Relaxed structures: amorphous SiO2/HfO2 with an oxide layer of 75% Ho and 25% W

Each slab has the added oxide between SiO2 below and HfO2 above. Learned potentials melted, quenched and relaxed it. DFT then relaxed only its middle, for up to 12 steps.

A slab (Hf24Ho6O111Si24W2), relaxed in r2SCAN:
167
Lattice="10.5 0 0 0 10.5 0 0 0 30" pbc="T T F"
O 9.739 0.756 5.461
O 1.187 9.284 5.591
O 9.006 8.667 5.789
O 8.738 3.546 5.888
O 8.251 6.157 5.873
Si 10.173 9.781 6.047
O 2.245 6.961 6.248
O 3.973 8.956 6.19
O 6.047 0.08 6.306
Si 9.345 2.083 6.372
O 5.645 2.652 6.398
O 3.972 4.904 6.397
O 6.487 8.022 6.459
Si 2.411 8.58 6.463
Si 8.047 7.609 6.586
Si 8.325 4.835 6.81
O 3.032 2.526 6.916
Si 5.438 9.182 6.866
O 0.265 2.458 7.038
Si 4.377 3.445 7.029
Si 6.451 1.424 7.11
O 8.058 1.578 7.232
Si 2.793 5.747 7.176
O 1.712 4.614 7.648
Si 1.647 2.975 7.67
O 6.914 4.845 7.656
O 10.213 9.863 7.668
O 9.506 5.06 7.922
O 2.159 9.079 7.999
O 8.411 7.379 8.195
O 3.34 6.514 8.489
O 5.422 9.258 8.509
O 5.941 1.275 8.643
O 4.755 3.789 8.59
O 0.404 7.352 8.592
Si 0.667 8.96 8.612
Si 9.608 6.411 8.821
Si 6.05 4.673 9.037
O 1.731 2.239 9.1
Si 5.926 10.402 9.504
Si 3.761 5.914 9.938
O 5.406 5.885 9.885
O 6.867 3.647 10.005
O 7.414 9.943 10.001
O 0.615 9.606 10.101
O 3.169 4.433 10.306
O 9.214 6.044 10.319
Si 1.924 3.397 10.406
O 0.703 4.459 10.542
O 4.954 0.099 10.778
O 3.213 6.926 11.025
O 9.084 3.352 11.157
Si 9.764 4.802 11.201
Si 7.522 2.997 11.348
Si 7.801 10.249 11.548
O 7.594 1.374 11.644
Si 0.393 9.491 11.695
O 2.09 2.738 11.909
O 9.277 9.655 11.933
O 1.264 8.209 12.189
Si 5.052 10.046 12.324
Si 2.835 7.71 12.371
O 3.916 8.918 12.493
O 6.634 9.565 12.475
O 6.781 3.634 12.608
O 1.038 0.162 12.687
O 9.495 5.372 12.675
O 4.759 0.694 13.384
Si 1.865 3.278 13.438
O 1.217 4.722 13.629
Ho 5.268 2.67 13.659
O 3.008 6.826 13.684
Si 10.293 5.404 14.068
O 0.807 2.262 14.223
O 3.249 3.264 14.28
W 1.166 0.257 14.563
O 10.385 6.875 14.623
O 2.401 9.576 14.967
O 10.21 9.948 15.015
O 9.598 4.364 15.169
O 6.794 6.18 15.161
O 5.725 3.28 15.64
Ho 3.352 7.549 15.563
O 5.309 8.537 15.726
O 8.018 8.798 15.809
Ho 7.52 4.285 16.166
W 6.766 7.633 16.191
O 1.397 1.197 16.251
Hf 0.152 2.937 16.28
Ho 10.102 8.014 16.305
Ho 3.783 3.807 16.472
O 8.692 2.31 16.582
O 1.601 4.232 16.728
O 4.477 5.974 16.75
O 1.605 7.133 16.796
O 8.581 6.516 16.956
O 3.587 2.103 18.117
O 6.451 7.539 18.081
Hf 8.527 1.133 18.246
O 0.011 2.09 18.245
Hf 1.574 5.772 18.223
O 10.059 9.935 18.183
O 6.666 2.224 18.281
Ho 1.713 0.686 18.404
O 10.19 4.644 18.386
O 6.903 4.897 18.401
O 3.623 9.946 18.371
O 6.891 10.231 18.378
O 3.412 4.644 18.53
Hf 5.157 0.9 18.748
Hf 4.941 6.112 18.774
Hf 8.742 6.031 18.865
O 0.081 7.147 18.924
O 3.034 7.057 19.078
O 8.602 2.286 19.906
Hf 10.445 3.321 19.949
Hf 6.83 3.462 19.926
Hf 6.829 8.837 19.878
Hf 10.138 8.869 19.91
Hf 3.328 3.306 19.999
Hf 3.482 8.751 19.964
O 1.686 2.138 20.12
O 8.412 7.604 20.052
O 5.204 7.597 20.188
O 1.565 9.678 20.247
O 5.088 2.238 20.268
O 1.54 4.738 20.343
O 5.139 4.795 20.397
O 5.144 10.115 20.413
O 8.559 10.091 20.422
O 8.565 4.735 20.465
O 3.344 3.62 22.071
O 6.832 3.618 22.075
O 10.319 3.619 22.069
O 3.354 8.872 22.064
O 6.844 8.869 22.07
O 10.334 8.87 22.067
O 3.339 0.899 22.258
O 6.838 0.899 22.267
O 10.335 0.898 22.26
O 3.342 6.147 22.268
O 6.838 6.148 22.273
O 10.336 6.145 22.267
Hf 1.588 10.289 22.544
Hf 5.09 10.284 22.548
Hf 1.587 5.039 22.552
Hf 5.09 5.034 22.561
Hf 8.584 5.033 22.558
Hf 8.586 10.284 22.551
Hf 3.336 2.37 23.653
Hf 6.834 2.371 23.66
Hf 10.331 2.371 23.652
Hf 3.345 7.625 23.652
Hf 6.842 7.625 23.659
Hf 10.34 7.623 23.653
O 1.578 3.669 24.019
O 5.084 3.667 24.037
O 8.577 3.668 24.035
O 1.595 8.923 24.016
O 5.095 8.921 24.028
O 8.591 8.92 24.03
O 1.585 1.23 24.07
O 5.081 1.224 24.075
O 8.587 1.225 24.078
O 1.591 6.483 24.076
O 5.089 6.479 24.084
O 8.593 6.477 24.082

A slab (Hf24Ho6O111Si24W2), relaxed in r2SCAN:
167
Lattice="10.5 0 0 0 10.5 0 0 0 29" pbc="T T F"
O 0.157 7.94 5.047
O 8.508 2.124 5.079
O 2.84 7.321 5.13
O 8 7.351 5.09
O 0.565 1.267 5.234
O 2.162 9.77 5.244
O 5.884 2.443 5.319
O 5.411 6.386 5.294
O 7.429 4.682 5.448
O 9.048 9.944 5.445
O 3.276 1.653 5.45
Si 1.643 8.293 5.627
Si 9.534 1 5.712
Si 9.2 8.319 5.696
Si 7.337 3.072 5.753
Si 6.974 6.236 5.766
Si 1.981 0.748 5.859
Si 3.934 6.487 5.989
O 3.195 5.057 6.214
Si 4.66 1.943 6.269
O 4.979 0.571 7.084
O 1.437 8.235 7.223
O 9.583 1.3 7.316
O 9.196 7.953 7.299
O 7.467 2.858 7.361
O 4.41 3.12 7.358
O 7.012 6.582 7.367
O 4.149 7.168 7.43
O 1.915 0.639 7.505
Si 3.121 4.091 7.502
O 1.792 3.168 7.634
O 7.395 0.229 7.931
Si 8.22 1.629 8.119
Si 5.835 0.018 8.337
Si 8.152 7.243 8.327
Si 1.863 1.843 8.596
O 8.98 5.821 8.66
O 5.439 9.02 8.686
Si 1.411 8.04 8.829
Si 4.385 7.78 8.925
O 3.369 4.74 8.965
O 1.045 6.428 9.105
O 2.929 8.387 9.365
O 0.597 1.558 9.541
O 5.678 1.009 9.64
O 8.585 2.181 9.587
Si 10.24 5.635 9.607
O 2.971 2.26 9.724
O 0.478 8.956 9.73
O 7.857 7.785 9.796
O 0.062 4.088 9.987
O 4.904 6.86 10.116
Si 3.486 3.731 10.237
Si 10.03 2.535 10.265
O 5.049 3.407 10.702
Si 5.532 1.832 11.025
O 9.751 6.258 11.091
Si 8.17 6.846 11.13
O 7.197 5.636 11.402
O 2.933 4.569 11.501
Ho 1.254 9.339 11.684
O 4.232 1.153 11.797
O 9.979 2.244 11.809
Ho 5.172 5.685 11.829
O 6.737 1.817 12.06
O 1.726 7.436 12.094
O 8.051 7.937 12.295
Ho 1.167 5.516 12.461
O 9.86 9.834 12.806
Ho 8.571 1.273 13.039
Si 4.151 0.264 13.114
O 5.364 9.72 13.219
Si 8.825 8.764 13.424
O 2.732 10.079 13.36
O 5.041 4.124 13.637
O 5.58 7.044 13.765
O 1.262 3.891 14.106
O 7.653 9.627 14.161
O 9.53 7.625 14.331
O 4.353 1.268 14.472
O 9.346 2.535 14.487
O 1.394 6.474 14.563
W 5.917 8.535 14.625
Si 0.39 2.695 14.84
O 1.174 1.297 14.937
W 5.035 2.951 14.922
Si 0.284 7.378 15.297
O 6.607 2.826 15.635
O 4.45 8.91 15.601
Ho 2.383 10.308 15.625
O 0.865 8.778 15.907
Ho 1.887 4.944 16.033
O 7.008 8.048 16.02
O 3.861 3.544 16.167
O 0.501 3.34 16.369
O 10.435 6.603 16.694
O 2.425 6.828 17.787
O 9.18 1.511 17.936
O 2.27 1.599 17.874
O 2.367 9.425 17.889
O 5.651 1.635 17.962
O 5.606 6.879 17.974
Hf 0.639 8.128 18.01
O 9.22 9.02 18.007
O 5.65 9.409 18.038
O 9.127 4.04 18.086
O 5.75 4.101 18.082
O 2.212 4.156 18.116
Hf 7.279 8.182 18.05
Hf 0.38 2.755 18.288
Hf 7.44 2.767 18.3
Hf 3.974 2.841 18.354
Hf 4.013 8.06 18.36
O 7.696 6.575 19.253
Hf 9.217 0.091 19.435
O 0.385 6.579 19.387
Hf 2.226 0.243 19.494
Hf 5.703 0.269 19.524
Hf 2.225 5.544 19.533
Hf 5.757 5.485 19.474
Hf 9.252 5.341 19.552
O 0.458 1.274 19.722
O 7.471 1.35 19.742
O 3.941 1.389 19.81
O 3.956 6.64 19.831
O 0.557 9.275 19.849
O 7.434 9.324 19.896
O 0.468 4.051 19.975
O 3.981 4.117 19.962
O 7.447 4.075 19.991
O 3.942 9.333 19.974
O 2.222 5.216 21.625
O 5.72 5.222 21.623
O 9.221 5.216 21.621
O 2.223 10.464 21.625
O 5.721 10.471 21.621
O 9.218 10.467 21.622
O 2.22 2.687 21.817
O 5.72 2.694 21.815
O 9.221 2.69 21.817
O 2.22 7.937 21.819
O 5.72 7.944 21.822
O 9.221 7.939 21.812
Hf 0.472 3.804 22.107
Hf 3.97 3.807 22.107
Hf 7.471 3.808 22.104
Hf 0.471 9.053 22.104
Hf 3.969 9.056 22.109
Hf 7.471 9.058 22.105
Hf 2.22 1.217 23.209
Hf 5.72 1.221 23.205
Hf 9.219 1.218 23.207
Hf 2.22 6.467 23.21
Hf 5.72 6.471 23.21
Hf 9.22 6.47 23.204
O 0.47 2.365 23.636
O 3.969 2.367 23.633
O 7.469 2.368 23.63
O 0.47 5.174 23.578
O 3.971 5.175 23.581
O 7.471 5.176 23.578
O 0.467 7.616 23.633
O 3.968 7.616 23.637
O 7.473 7.618 23.632
O 0.469 10.423 23.575
O 3.971 10.425 23.582
O 7.471 10.426 23.58

A slab (Hf24Ho6O111Si24W2), relaxed in r2SCAN:
167
Lattice="10.5 0 0 0 10.5 0 0 0 30" pbc="T T F"
O 2.934 7.616 5.283
O 2.021 5.082 5.436
O 2.283 10.496 5.651
O 10.009 3.853 5.802
O 4.697 5.555 5.841
Si 3.159 6.142 5.967
O 1.854 2.555 6.056
O 7.084 4.106 6.057
Si 1.091 3.98 6.235
Si 2.674 8.983 6.165
O 6.705 0.15 6.415
Si 2.622 1.268 6.635
O 4.266 1.364 6.622
Si 8.585 3.684 6.648
O 9.384 10.019 6.612
Si 6.032 5.204 6.731
O 4.204 9.258 6.742
Si 5.177 0.056 7.022
O 8.49 2.088 6.992
O 6.965 6.523 6.984
O 1.292 8.655 6.996
Si 8.154 0.487 7.143
O 9.471 7.399 7.215
Si 10.236 8.835 7.407
O 2.877 6.383 7.554
O 1.141 4.42 7.801
O 8.774 4.814 7.828
Si 8.352 6.4 7.847
O 2.164 1.002 8.194
O 5.543 4.683 8.205
Si 2.068 5.465 8.617
O 5.476 10.496 8.585
O 8.065 0.122 8.721
O 10.206 9.215 8.988
O 8.118 6.543 9.454
O 3.245 4.787 9.557
Si 4.857 5.174 9.602
O 1.2 6.387 9.588
Si 2.557 0.996 9.751
Si 9.118 10.109 9.838
O 5.14 6.731 10.046
Si 5.424 0.516 10.079
O 9.974 0.968 10.128
O 4.07 1.416 10.064
O 2.355 9.985 10.252
O 7.927 3.974 10.55
O 6.519 1.613 10.607
O 1.702 2.122 10.662
O 5.304 4.069 10.72
Si 8.327 5.6 10.805
O 5.449 9.577 10.905
Si 6.638 3.176 11.12
Si 4.889 7.992 11.127
O 8.408 9.542 11.143
Si 0.813 6.468 11.177
O 9.874 5.753 11.258
O 3.278 7.964 11.291
Si 0.378 1.37 11.36
O 0.859 8.027 11.693
Si 2.044 9.198 11.681
O 7.387 6.028 11.986
O 1.846 5.607 12.092
O 1.042 0.124 12.177
Hf 2.961 3.84 12.273
O 10.029 2.164 12.456
O 5.466 7.732 12.614
O 4.062 2.008 12.668
O 6.5 3.091 12.759
Ho 7.267 9.452 12.973
O 4.152 5.068 13.197
O 2.803 9.428 13.161
O 1.91 2.902 13.52
Si 5.427 2.098 13.58
Ho 3.271 7.13 13.571
Ho 6.24 5.642 13.718
O 5.875 0.55 13.793
O 8.713 0.274 13.946
Hf 2.434 0.913 13.868
Si 9.779 1.499 13.927
O 8.145 7.613 14.274
O 0.597 0.847 14.7
O 9.143 2.559 14.915
O 5.009 2.671 15.018
O 4.88 6.963 15.052
O 1.709 7.194 15.212
O 6.98 4.678 15.444
O 3.014 0.435 15.655
O 7.115 9.559 15.656
W 8.25 8.113 15.964
Ho 5.19 0.545 16.117
O 0.929 4.651 16.102
Hf 8.45 0.7 16.248
O 9.666 9.296 16.222
O 7.006 1.944 16.398
W 0.946 6.333 16.574
Si 5.163 7.111 16.645
Ho 9.393 3.707 16.719
O 9.614 6.738 16.653
Hf 6.005 3.723 16.827
O 6.844 7.268 16.796
Ho 1.016 0.134 16.973
O 4.538 8.586 17.084
O 10.018 1.603 17.195
O 4.812 5.66 17.353
O 4.75 2.073 17.567
O 7.61 4.074 17.988
O 1.984 6.663 17.967
O 7.878 10.455 18.015
O 2.633 0.382 18.636
O 10.245 4.415 18.614
O 2.533 3.831 18.78
Hf 3.852 9.146 19.043
O 0.115 9.85 18.971
Hf 3.756 2.353 19.237
O 7.637 6.92 19.326
O 4.64 7.356 19.41
Hf 8.476 5.171 19.496
Hf 3.805 5.502 19.473
O 5.026 3.953 19.628
Hf 8.723 0.158 19.752
O 5.423 9.842 19.874
Hf 1.254 0.223 20.342
O 10.209 1.596 20.341
Hf 0.879 3.938 20.318
Hf 6.364 7.859 20.491
O 2.162 2.066 20.668
O 2.271 5.347 20.712
O 2.728 9.057 20.656
O 7.546 1.36 20.772
O 7.783 9.252 20.898
O 4.669 1.876 21.003
O 7.431 4.556 21.011
O 9.877 5.172 20.983
O 4.738 5.823 21.526
Hf 5.844 0.383 21.77
Hf 5.73 3.813 21.805
O 7.218 7.094 22.117
O 5.216 8.65 22.335
O 1.689 10.459 22.334
O 1.324 3.814 22.459
O 1.543 7.074 22.474
O 9.7 10.434 22.457
Hf 2.9 1.822 22.596
Hf 8.506 1.68 22.748
O 3.948 3.641 22.749
Hf 8.539 5.502 22.714
O 9.585 7.293 22.712
O 6.543 2.343 22.83
Hf 2.843 5.435 22.773
Hf 3.131 8.859 22.782
O 4.127 0.283 23.02
O 9.194 3.598 22.953
O 7.199 0.095 23.117
Hf 8.202 8.802 23.119
O 6.63 5.015 23.493
Hf 5.756 6.879 23.572
O 3.761 7.026 23.834
Hf 0.507 0.032 24.047
Hf 0.331 3.647 24.153
Hf 0.446 7.185 24.172
O 1.719 1.864 24.259
O 9.715 1.682 24.441
O 1.8 8.91 24.413
O 1.712 5.29 24.482
O 9.736 5.473 24.494
O 7.032 8.005 24.524
O 9.773 8.943 24.597

A slab (Hf24Ho6O111Si24W2), relaxed in r2SCAN:
167
Lattice="10.5 0 0 0 10.5 0 0 0 30" pbc="T T F"
O 0.076 7.246 5.355
O 2.615 6.814 5.531
O 3.907 4.44 5.936
O 7.717 6.801 5.884
O 5.443 2.107 6.022
O 1.752 9.341 5.997
O 6.523 4.466 6.073
Si 1.427 7.761 6.107
O 3.986 0.092 6.181
O 5.176 6.732 6.173
Si 9.23 7.217 6.284
Si 3.738 6.014 6.363
O 6.92 10.473 6.367
Si 5.208 3.607 6.499
O 9.103 8.836 6.47
Si 6.545 5.991 6.64
Si 5.449 0.635 6.701
Si 2.524 10.424 6.929
Si 8.323 10.082 7.138
O 1.488 1.186 7.154
O 9.348 0.839 7.34
O 9.539 5.99 7.328
O 10.342 3.313 7.369
O 1.266 7.563 7.723
Si 0.108 1.765 7.849
O 3.376 6.123 7.948
O 5.057 3.62 8.115
Si 10.142 4.735 8.149
O 5.37 0.556 8.32
O 6.45 5.825 8.291
O 2.964 9.984 8.447
O 7.96 9.428 8.564
Si 2.001 6.512 8.719
O 1.083 5.178 8.759
Si 5.653 4.68 9.178
Si 4.172 0.146 9.326
O 9.265 4.526 9.449
O 0.214 1.795 9.456
O 4.573 8.998 9.926
O 6.847 3.904 9.956
O 4.932 6.03 10.055
O 2.55 7.036 10.132
Si 8.175 9.25 10.172
Si 4.228 7.454 10.361
O 4.432 3.735 10.516
O 4.069 1.15 10.572
Si 8.244 4.229 10.624
O 9.689 8.766 10.581
O 7.905 0.238 10.875
O 7.271 8.141 10.892
Si 0.094 2.358 10.981
O 8.798 2.69 11.161
O 0.946 3.663 11.274
Si 4.683 2.433 11.44
Ho 2.759 4.67 11.717
Si 7.743 1.476 11.847
O 6.234 2.067 11.835
O 8.256 5.198 11.853
O 0.189 1.185 12.004
O 4.092 7.366 11.998
O 2.594 9.635 12.01
Ho 0.477 9.622 12.12
Ho 8.618 7.251 12.262
O 3.87 2.893 12.793
Si 3.581 8.701 12.774
O 0.397 7.401 12.892
O 8.955 9.328 13.154
O 4.961 9.374 13.294
O 8.165 1.459 13.418
O 2.221 5.53 13.637
Si 1.512 6.922 13.938
O 6.668 7.223 13.912
O 2.777 8.064 14.103
Si 5.902 8.641 14.365
O 0.225 0.069 14.582
O 5.955 4.546 14.704
O 8.373 5.255 14.743
W 8.839 10.271 14.738
O 6.981 9.738 14.802
Si 6.902 5.864 14.946
Ho 7.876 3.085 14.969
Ho 4.184 3.212 15.189
O 1.024 7.283 15.481
O 2.161 2.539 15.574
O 4.907 8.291 15.642
O 2.895 10.359 15.768
O 8.729 1.211 15.859
O 6.079 1.989 15.879
O 9.106 8.943 15.994
Hf 1.318 0.958 16.09
Hf 2.832 8.525 16.308
O 6.706 6.533 16.402
O 9.448 3.439 16.76
Hf 10.317 7.78 17.023
Si 6.192 1.085 17.216
O 4.185 4.088 17.211
O 1.059 9.459 17.297
Hf 5.886 8.014 17.439
O 6.585 10.002 17.395
O 9.563 6.008 17.672
O 1.654 7.007 17.839
O 4.728 1.204 17.927
O 3.932 8.809 18.002
O 0.986 1.329 18.238
O 7.413 1.636 18.249
W 9.59 4.303 18.248
O 4.763 6.546 18.36
O 7.785 7.842 18.41
O 0.865 4.363 18.823
O 7.778 4.503 18.892
Hf 4.304 4.66 18.974
O 10.208 8.262 19.155
Hf 0.925 9.892 19.316
Ho 7.699 9.856 19.338
Hf 1.035 6.669 19.644
O 9.524 2.957 19.72
O 2.985 3.144 19.715
O 5.566 3.228 19.746
Hf 4.3 1.565 19.77
Hf 1.091 2.48 19.818
Hf 7.754 6.432 19.757
Hf 4.106 7.768 19.841
O 5.918 8.579 19.838
Hf 7.447 2.619 19.933
O 2.184 8.455 20.068
O 9.733 0.231 20.222
O 2.869 5.878 20.205
O 2.463 0.644 20.263
O 6.212 0.776 20.341
O 9.636 5.803 20.297
O 6.02 5.742 20.363
O 0.86 1.807 21.92
O 4.351 1.807 21.919
O 7.857 1.802 21.917
O 7.857 7.048 21.898
O 0.863 7.054 21.901
O 4.346 7.055 21.902
O 0.858 4.525 22.112
O 4.358 4.526 22.113
O 7.858 4.52 22.103
O 0.861 9.779 22.102
O 4.357 9.779 22.102
O 7.858 9.775 22.096
Hf 2.608 0.398 22.4
Hf 6.109 0.392 22.395
Hf 9.61 0.392 22.395
Hf 2.608 5.642 22.391
Hf 6.109 5.636 22.386
Hf 9.608 5.636 22.386
Hf 0.858 3.055 23.507
Hf 4.358 3.056 23.506
Hf 7.858 3.053 23.503
Hf 0.86 8.302 23.487
Hf 4.356 8.304 23.488
Hf 7.859 8.301 23.482
O 2.607 1.76 23.882
O 6.108 1.757 23.872
O 9.608 1.755 23.875
O 2.608 4.204 23.925
O 6.111 4.202 23.925
O 9.605 4.2 23.924
O 2.607 7.01 23.866
O 6.106 7.008 23.853
O 9.61 7.005 23.854
O 6.11 9.448 23.914
O 9.607 9.445 23.912
O 2.608 9.452 23.919

A slab (Hf24Ho6O111Si24W2), relaxed in r2SCAN:
167
Lattice="10.5 0 0 0 10.5 0 0 0 30" pbc="T T F"
O 3.533 9.895 5.423
O 1.272 0.677 5.512
O 3.287 2.171 5.479
O 3.229 7.18 5.773
O 9.991 2.781 5.866
Si 2.821 0.724 6.026
O 2.45 4.68 5.99
O 9.232 0.253 6.215
O 5.011 3.895 6.167
Si 0.002 1.269 6.273
O 7.404 2.807 6.322
Si 3.462 3.5 6.386
Si 3.416 8.642 6.454
Si 2.376 6.126 6.684
Si 8.826 3.444 6.794
O 0.836 6.633 6.846
O 8.62 5.064 6.893
Si 6.089 3.212 7.17
O 1.993 8.897 7.25
O 7.237 9.408 7.341
O 4.726 8.61 7.387
Si 8.752 9.887 7.515
O 3.221 0.674 7.632
O 6.768 6.92 7.587
O 9.786 8.64 7.687
O 0.48 1.343 7.833
Si 0.744 7.982 7.776
O 5.498 1.942 7.992
O 3.233 3.182 7.985
Si 7.53 5.58 8.009
Si 6.188 8.374 8.005
O 6.457 4.384 8.222
O 3.021 6.167 8.199
O 9.069 2.975 8.336
Si 3.953 1.817 8.534
O 8.807 0.345 8.834
Si 9.789 1.639 8.893
O 1.014 4.638 9.262
O 1.017 7.4 9.288
O 8.356 5.792 9.381
Si 1.92 6.006 9.425
O 6.178 8.479 9.63
O 3.792 1.841 10.126
O 10.485 2.172 10.248
Si 0.568 3.689 10.52
Si 8.556 5.447 10.938
O 2.572 5.992 10.863
Si 5.452 8.221 11.067
O 3.981 8.82 11.098
O 9.864 4.511 11.254
Si 3.461 2.852 11.361
O 1.937 3.394 11.365
O 5.377 6.596 11.397
O 4.62 3.974 11.531
O 7.215 4.68 11.479
O 8.729 6.886 11.662
Si 5.721 5.112 11.985
Ho 2.526 7.656 12.05
O 6.326 8.86 12.31
O 3.493 1.816 12.64
O 0.505 8.051 12.576
Si 9.552 7.519 12.918
O 7.376 0.608 13.505
Si 7.198 9.532 13.48
O 5.776 5.176 13.606
O 8.591 8.683 13.588
O 9.613 6.254 13.961
O 3.711 7.74 14.027
W 3.081 1.752 14.422
O 1.302 1.527 14.534
O 2.867 3.54 14.739
O 3.453 10.36 14.721
Ho 7.161 2.301 14.785
O 8.969 3.688 14.81
O 4.974 2.084 15.015
Ho 5.852 6.69 15.044
O 6.401 9.119 14.988
Si 9.165 5.254 15.116
W 2.696 8.735 15.23
O 1.059 9.455 15.264
O 1.659 7.041 15.376
O 7.869 5.871 15.877
Ho 0.83 3.07 16.161
O 10.454 5.228 16.205
O 7.635 0.722 16.264
Ho 4.372 3.615 16.441
Si 7.013 9.721 16.416
O 5.453 5.423 16.617
Si 1.288 6.12 16.591
Ho 10.052 10.21 16.605
O 2.685 1.882 16.701
O 8.302 8.751 16.695
O 3.37 8.533 16.837
O 2.411 4.959 16.862
O 9.857 1.768 17.035
O 6.776 3.151 17.097
Hf 7.312 5.181 17.814
O 6.225 9.701 17.831
O 1.135 6.826 18.074
Hf 8.079 1.872 18.178
O 1.139 10.21 18.239
O 6.406 7.002 18.326
O 1.218 3.336 18.491
O 8.806 3.706 18.537
O 8.875 6.661 18.547
O 3.875 3.307 18.598
O 8.903 10.313 18.618
Hf 2.503 1.528 18.716
O 3.68 10.34 18.662
O 3.613 6.759 18.772
Hf 7.825 8.415 18.785
Hf 2.574 8.582 18.839
Hf 2.574 4.984 18.968
O 6.369 1.575 19.517
O 6.296 4.861 19.609
Hf 5.236 10.314 19.917
Hf 10.27 3.399 20.012
Hf 10.288 6.738 20.006
Hf 5.222 6.803 19.964
Hf 10.414 10.336 20.008
Hf 5.249 3.218 20.092
O 1.064 8.495 20.146
O 1.111 1.473 20.186
O 6.373 8.646 20.234
O 9.088 1.688 20.339
O 1.124 5.172 20.257
O 3.882 8.586 20.45
O 3.917 1.566 20.48
O 3.939 4.986 20.532
O 9.083 8.504 20.465
O 9.175 5.078 20.616
O 5.038 3.315 22.129
O 10.291 3.309 22.145
O 5.039 6.816 22.125
O 10.29 6.811 22.146
O 5.037 10.317 22.128
O 10.289 10.308 22.142
O 2.513 3.315 22.327
O 7.764 3.317 22.334
O 2.51 6.814 22.322
O 7.766 6.819 22.334
O 2.51 10.312 22.324
O 7.763 10.321 22.335
Hf 3.63 1.564 22.61
Hf 8.881 1.567 22.629
Hf 3.629 5.066 22.609
Hf 8.881 5.067 22.63
Hf 3.629 8.564 22.607
Hf 8.881 8.57 22.628
Hf 1.05 3.311 23.724
Hf 6.291 3.318 23.717
Hf 1.049 6.812 23.724
Hf 6.291 6.819 23.714
Hf 1.048 10.31 23.722
Hf 6.289 10.319 23.717
O 2.2 1.561 24.141
O 5 1.571 24.085
O 10.258 1.561 24.098
O 2.196 5.066 24.142
O 4.998 5.071 24.083
O 7.438 5.069 24.146
O 10.253 5.06 24.102
O 2.197 8.559 24.142
O 4.998 8.569 24.081
O 7.438 8.57 24.147
O 10.254 8.568 24.101
O 7.441 1.571 24.152
